Relaxed surfaces of Ge2ZrO6 (P42/mnm)

Miller indices refer to the conventional cell with roughly a = 4.6 Å, c = 9.1 Å. A slab's termination, or an adsorbate's site, needn't be the most stable one. Unless it was free, the lattice is the bulk crystal's, which may come from another functional.

A (101) slab (12 Ge, 36 O and 6 Zr atoms), relaxed in r2SCAN:
54
Lattice="4.5835 0 0 0 10.0854 0 0 0 26.2867" pbc="T T F"
O 0.487 4.641 7.372
O 1.805 9.684 7.372
O 3.727 1.787 7.597
O 3.148 6.83 7.597
Ge 4.506 3.197 8.133
Ge 2.369 8.24 8.133
Zr 2.351 0.888 8.831
Zr 4.525 5.93 8.831
O 1.357 2.681 9.046
O 0.935 7.724 9.046
O 3.508 4.135 9.301
O 3.368 9.177 9.301
O 0.912 0.187 10.34
O 1.38 5.23 10.34
O 3.263 1.845 10.55
Ge 2.259 3.517 10.526
O 3.612 6.887 10.55
Ge 0.033 8.56 10.526
O 0.927 2.809 11.594
O 1.364 7.851 11.594
Ge 0.027 1.148 11.743
Ge 2.265 6.19 11.743
O 3.051 4.485 11.901
O 3.824 9.528 11.901
O 1.382 0.652 13.067
Zr 0 3.836 13.143
O 0.91 5.695 13.067
Zr 2.292 8.879 13.143
O 3.673 1.977 13.22
O 3.202 7.02 13.22
O 1.533 3.187 14.385
O 0.759 8.229 14.385
Ge 2.319 1.482 14.543
Ge 4.557 6.524 14.543
O 3.656 4.863 14.692
O 3.219 9.906 14.692
O 0.972 0.785 15.737
O 1.32 5.827 15.737
Ge 2.325 4.155 15.76
Ge 4.551 9.198 15.76
O 3.204 2.442 15.947
O 3.672 7.485 15.947
O 1.076 3.537 16.985
O 1.216 8.58 16.985
O 3.227 4.991 17.24
O 3.648 10.034 17.24
Zr 0.059 1.742 17.456
Zr 2.233 6.784 17.456
Ge 0.077 4.475 18.153
Ge 2.214 9.517 18.153
O 1.435 0.842 18.69
O 0.856 5.885 18.69
O 4.097 3.031 18.915
O 2.779 8.074 18.915
